Relaxed structures from a DFT study of one Fe atom on free-standing monolayer 1H-WSe2 with two neighbouring Se vacancies in the upper face

They can include metastable forms and reference structures, such as a clean host or a free molecule. Learned potentials proposed many of the starting structures, and made any amorphous part.

A slab (FeSe52W27), relaxed in r2SCAN+rVV10:
80
Lattice="14.8463 8.5715 0 -14.8463 8.5715 0 0 0 17" pbc="T T F"
Fe 0.949 0.546 6.051
Se -0.965 1.439 7.157
Se 0.761 15.59 7.158
Se 12.382 7.151 7.42
Se 2.507 1.451 7.494
Se -2.527 4.328 7.471
Se 0.827 4.283 7.468
Se -10.727 7.15 7.467
Se -0.838 7.173 7.542
Se 10.692 10.029 7.502
Se -0.816 12.819 7.503
Se 2.483 12.793 7.47
Se 5.791 12.834 7.541
Se -5.796 4.297 7.559
Se 4.141 4.278 7.605
Se 7.43 4.292 7.637
Se 2.484 7.122 7.586
Se 5.788 7.124 7.624
Se 9.088 7.147 7.586
Se -7.439 7.165 7.585
Se -4.151 7.174 7.581
Se -9.073 10.022 7.604
Se -5.784 10.025 7.624
Se -2.491 10.012 7.585
Se 0.821 9.978 7.56
Se 4.135 9.964 7.581
Se 7.423 9.983 7.584
Se -4.115 12.871 7.586
W 14.171 8.183 8.862
W 0.592 2.298 9.005
W -2.371 2.384 9.041
W -12.563 7.94 9.004
W 0.878 13.901 9.041
W -0.841 5.214 9.141
W 4.093 13.811 9.14
W 4.087 2.362 9.247
W -7.442 5.243 9.229
W -4.133 5.239 9.209
W 2.443 5.187 9.222
W -9.135 8.098 9.221
W -2.48 8.1 9.239
W 0.818 8.08 9.23
W 10.817 8.137 9.163
W 2.468 10.947 9.209
W 5.774 10.949 9.239
W -0.81 10.96 9.219
W 9.085 10.965 9.219
W -2.393 13.874 9.163
W 5.764 5.227 9.294
W 9.11 5.262 9.271
W -5.791 8.105 9.267
W 4.122 8.079 9.267
W 7.453 8.098 9.268
W -7.44 10.953 9.294
W -4.109 10.98 9.269
Se 2.134 1.235 10.703
Se 12.709 7.339 10.713
Se 0.719 4.108 10.781
Se -2.426 4.197 10.801
Se -10.932 7.144 10.78
Se 10.886 10.035 10.799
Se 2.42 12.946 10.801
Se -0.714 12.985 10.799
Se 4.06 4.239 10.928
Se -5.772 4.29 10.889
Se 7.445 4.301 10.949
Se -7.484 7.144 10.901
Se -4.121 7.125 10.905
Se -0.83 7.086 10.867
Se 2.444 7.093 10.902
Se 5.786 7.148 10.941
Se 9.19 7.198 10.894
Se -9.147 9.971 10.928
Se -5.765 10.012 10.941
Se -2.446 10.019 10.911
Se 0.827 10.002 10.889
Se 4.109 10.015 10.905
Se 7.452 10.019 10.911
Se -4.02 12.935 10.894
Se 5.719 12.885 10.866

A slab (FeSe52W27), relaxed in r2SCAN+rVV10:
80
Lattice="14.8463 8.5715 0 -14.8463 8.5715 0 0 0 17" pbc="T T F"
Se 0.837 15.669 6.634
Se -0.852 1.446 6.699
Se 12.343 7.125 6.817
Se -2.491 4.29 6.943
Se 0.825 4.331 6.886
Se -10.736 7.159 6.932
Se -12.378 9.954 6.893
Se 10.726 10.017 6.936
Se -0.816 12.849 6.914
Se 2.481 12.827 6.898
Se -5.777 4.292 7
Se 4.122 4.251 7.024
Se 2.483 7.142 7
Se 5.779 7.124 7.034
Se 9.079 7.141 7.009
Se -7.44 7.161 7.019
Se -4.143 7.159 7.017
Se -0.84 7.175 6.977
Se -9.106 10.015 7.039
Se -5.794 10.014 7.047
Se -2.492 10.017 7.006
Se 0.821 9.998 6.978
Se 4.137 9.984 6.999
Se 7.437 9.99 7.011
Se 5.793 12.846 6.976
Se -7.429 12.851 7.046
Se -4.118 12.866 7.01
W -0.715 16.683 8.299
W 0.727 2.339 8.447
W -2.371 2.319 8.54
W -12.563 7.979 8.486
W 0.862 13.926 8.464
W -0.827 5.229 8.594
W 2.449 5.211 8.64
W 0.82 8.099 8.65
W 10.804 8.128 8.598
W -0.812 10.98 8.636
W 2.467 10.967 8.629
W 4.095 13.815 8.585
W -2.399 13.882 8.588
W 4.026 2.331 8.668
W -7.434 5.241 8.665
W -4.117 5.228 8.653
W 5.759 5.22 8.704
W 9.093 5.25 8.685
W -9.128 8.097 8.665
W -5.79 8.098 8.696
W -2.478 8.109 8.669
W 4.122 8.092 8.68
W 7.442 8.095 8.684
W -7.451 10.953 8.714
W -4.116 10.975 8.689
W 5.779 10.955 8.662
W 9.107 10.954 8.654
Fe -0.568 1.063 10.184
Se 0.76 4.175 10.223
Se -10.903 7.138 10.236
Se 12.644 7.319 10.197
Se -12.71 9.795 10.248
Se -0.722 12.995 10.223
Se 2.411 12.957 10.231
Se -2.415 4.201 10.253
Se 4.058 4.24 10.335
Se -5.764 4.283 10.323
Se -7.474 7.141 10.339
Se -4.115 7.129 10.337
Se -0.823 7.115 10.301
Se 2.452 7.118 10.319
Se 9.163 7.18 10.311
Se -9.16 9.981 10.348
Se -2.446 10.032 10.332
Se 0.826 10.022 10.306
Se 4.107 10.025 10.321
Se 7.45 10.013 10.33
Se 10.854 10 10.27
Se -4.034 12.929 10.309
Se 5.727 12.88 10.301
Se 7.432 4.297 10.366
Se 5.776 7.145 10.352
Se -5.773 10.011 10.362

A slab (FeSe52W27), relaxed in r2SCAN+rVV10:
80
Lattice="14.8463 8.5715 0 -14.8463 8.5715 0 0 0 17" pbc="T T F"
Fe 13.977 8.08 6.141
Se -0.902 1.663 7.02
Se 0.977 15.546 7.024
Se 12.251 7.082 7.265
Se 2.457 1.428 7.358
Se 0.846 4.313 7.402
Se -2.534 4.355 7.393
Se -10.697 7.162 7.401
Se 10.685 10.048 7.383
Se -0.81 12.816 7.385
Se 2.496 12.786 7.394
Se -5.8 4.31 7.482
Se 4.121 4.268 7.522
Se 7.413 4.289 7.544
Se 2.482 7.138 7.509
Se 5.769 7.126 7.542
Se -7.432 7.167 7.509
Se -4.153 7.18 7.508
Se -0.837 7.177 7.47
Se 9.05 7.153 7.487
Se -9.098 10.022 7.522
Se -5.799 10.019 7.542
Se -2.494 10.008 7.502
Se 0.825 9.98 7.482
Se 4.133 9.971 7.508
Se 7.411 9.993 7.501
Se -4.135 12.847 7.487
Se 5.788 12.845 7.47
W 14.243 8.236 8.672
W 0.64 2.284 8.914
W -2.391 2.383 8.938
W -12.555 7.998 8.914
W 0.861 13.896 8.941
W 10.789 8.171 9.046
W -2.385 13.844 9.047
W 4.028 2.336 9.144
W -4.137 5.246 9.137
W -0.84 5.218 9.068
W 2.449 5.209 9.149
W -9.119 8.103 9.149
W -0.811 10.973 9.127
W 2.467 10.953 9.137
W 9.088 10.969 9.126
W 4.091 13.821 9.069
W -7.442 5.25 9.157
W 5.756 5.223 9.207
W 9.1 5.264 9.169
W -5.794 8.108 9.194
W -2.48 8.105 9.164
W 0.817 8.088 9.157
W 4.116 8.087 9.194
W 7.438 8.101 9.181
W -7.453 10.959 9.207
W -4.12 10.977 9.181
W 5.77 10.958 9.165
Se 12.742 7.367 10.505
Se 2.123 1.236 10.655
Se 0.733 4.115 10.696
Se -2.426 4.19 10.718
Se -10.924 7.163 10.697
Se 10.883 10.031 10.704
Se -0.726 12.995 10.705
Se 2.408 12.961 10.72
Se 4.054 4.225 10.835
Se -5.773 4.286 10.81
Se -7.479 7.148 10.835
Se -4.121 7.132 10.833
Se -0.831 7.09 10.794
Se 2.442 7.107 10.835
Se 9.19 7.202 10.789
Se -9.169 9.984 10.835
Se -2.449 10.031 10.825
Se 0.817 10.015 10.811
Se 4.108 10.023 10.833
Se 7.455 10.021 10.825
Se -4.023 12.944 10.79
Se 5.716 12.893 10.794
Se 7.442 4.307 10.857
Se 5.782 7.144 10.859
Se -5.777 10.021 10.859

A slab (FeSe52W27), relaxed in r2SCAN+rVV10:
80
Lattice="14.8463 8.5715 0 -14.8463 8.5715 0 0 0 17" pbc="T T F"
Se -0.907 1.567 6.603
Se -2.541 4.417 6.834
Se -10.566 7.071 6.805
Se 12.27 7.128 6.847
Se 2.436 1.464 6.851
Se 0.826 4.292 6.908
Se 10.633 10.028 6.902
Se 2.531 12.789 6.898
Se 0.828 15.707 6.946
Se -5.787 4.308 6.959
Se 2.467 7.109 7.031
Se 8.998 7.122 6.995
Se -7.371 7.173 6.98
Se -4.133 7.222 6.997
Se -0.832 7.195 6.982
Se 4.129 9.943 7.014
Se -9.096 10.036 7.027
Se -2.48 10.048 7.039
Se 0.824 9.998 7.018
Se 7.399 9.966 7
Se 5.817 12.809 6.967
Se -0.817 12.858 6.967
Se 4.115 4.233 7.056
Se 7.404 4.291 7.076
Se 5.743 7.099 7.063
Se -5.781 10.059 7.058
Se -4.116 12.895 7.054
Fe 13.266 8.7 8.247
W 0.614 2.295 8.433
W -2.451 2.503 8.413
W -12.222 8.072 8.386
W 0.902 13.797 8.544
W -0.858 5.221 8.57
W -7.41 5.255 8.633
W -4.131 5.278 8.615
W -9.058 8.086 8.615
W 10.673 8.101 8.59
W 9.058 10.976 8.624
W 4.142 13.8 8.566
W -2.4 13.897 8.642
W 2.426 5.169 8.669
W 5.741 5.206 8.742
W 9.072 5.271 8.717
W -5.771 8.127 8.689
W -2.475 8.122 8.677
W 0.817 8.085 8.676
W 4.1 8.063 8.712
W 7.406 8.085 8.702
W -10.843 10.858 8.658
W 2.496 10.944 8.652
W 5.776 10.926 8.666
W -7.454 10.961 8.729
W -4.114 10.999 8.721
W -0.806 10.993 8.682
W 0.248 16.245 9.298
Se 0.695 4.102 10.216
Se -2.463 4.244 10.227
Se -10.772 7.136 10.207
Se 12.579 7.384 10.223
Se 10.839 10.061 10.187
Se -5.764 4.302 10.294
Se -7.438 7.146 10.319
Se -4.118 7.146 10.332
Se -0.835 7.092 10.303
Se -12.96 9.64 10.293
Se -9.166 9.948 10.333
Se 0.841 10.01 10.333
Se 4.12 10 10.348
Se 7.447 10.02 10.335
Se 2.496 12.917 10.27
Se 5.767 12.873 10.279
Se -4.047 12.952 10.349
Se -0.74 12.974 10.313
Se 4.029 4.178 10.353
Se 7.419 4.29 10.397
Se 2.428 7.077 10.351
Se 5.751 7.131 10.386
Se 9.101 7.193 10.355
Se -5.775 10.023 10.378
Se -2.446 10.031 10.359

A slab (FeSe52W27), relaxed in r2SCAN+rVV10:
80
Lattice="14.8463 8.5715 0 -14.8463 8.5715 0 0 0 17" pbc="T T F"
Se -0.865 1.522 6.615
Se 0.775 15.696 6.809
Se 2.43 1.422 6.938
Se -2.516 4.312 6.908
Se 0.836 4.289 6.923
Se 12.374 7.152 6.881
Se 10.706 10.021 6.924
Se -0.843 12.847 6.948
Se 2.517 12.81 6.907
Se -5.793 4.297 6.994
Se 4.12 4.252 7.044
Se -10.749 7.147 6.965
Se 2.48 7.13 7.011
Se 5.781 7.117 7.048
Se 9.082 7.142 7.021
Se -7.451 7.163 7.033
Se -4.154 7.171 7.016
Se -0.842 7.173 6.976
Se -2.493 10.019 7.024
Se 0.815 9.996 6.997
Se 4.14 9.969 7.01
Se 7.427 9.983 7.012
Se 5.787 12.845 6.997
Se -4.117 12.876 7.041
Se -9.115 10.006 7.06
Se -5.798 10.02 7.062
Se -7.43 12.851 7.065
W 14.031 8.325 8.363
W -2.371 2.344 8.472
W 0.637 2.309 8.477
W 0.876 13.807 8.528
W -4.13 5.233 8.644
W -0.84 5.217 8.582
W -12.528 8.034 8.561
W 10.806 8.131 8.606
W 2.478 10.952 8.643
W 9.094 10.96 8.649
W 4.096 13.801 8.62
W -2.412 13.881 8.638
W 4.027 2.341 8.694
W -7.432 5.241 8.674
W 2.448 5.209 8.663
W 5.758 5.218 8.721
W 9.089 5.256 8.707
W -9.133 8.087 8.689
W -5.794 8.1 8.706
W -2.482 8.102 8.673
W 0.816 8.085 8.659
W 4.119 8.079 8.692
W 7.445 8.095 8.696
W 5.781 10.943 8.674
W -7.455 10.951 8.732
W -4.12 10.974 8.709
W -0.82 10.978 8.66
Se -2.424 4.184 10.228
Se 0.732 4.158 10.23
Se 10.875 10.029 10.237
Fe 0.48 15.711 10.186
Se 2.153 1.316 10.253
Se -5.761 4.282 10.325
Se -10.879 7.129 10.283
Se -4.118 7.121 10.339
Se -0.832 7.094 10.3
Se 2.444 7.113 10.337
Se 9.167 7.192 10.329
Se 12.626 7.328 10.253
Se -2.453 10.016 10.347
Se 0.827 10.003 10.316
Se 4.115 10.005 10.334
Se 7.457 10.013 10.34
Se -4.055 12.921 10.341
Se 2.453 12.893 10.281
Se 5.745 12.866 10.317
Se -0.75 12.956 10.294
Se 4.059 4.246 10.359
Se 7.428 4.296 10.385
Se -7.468 7.137 10.354
Se 5.779 7.143 10.365
Se -9.159 9.978 10.368
Se -5.778 10.007 10.378
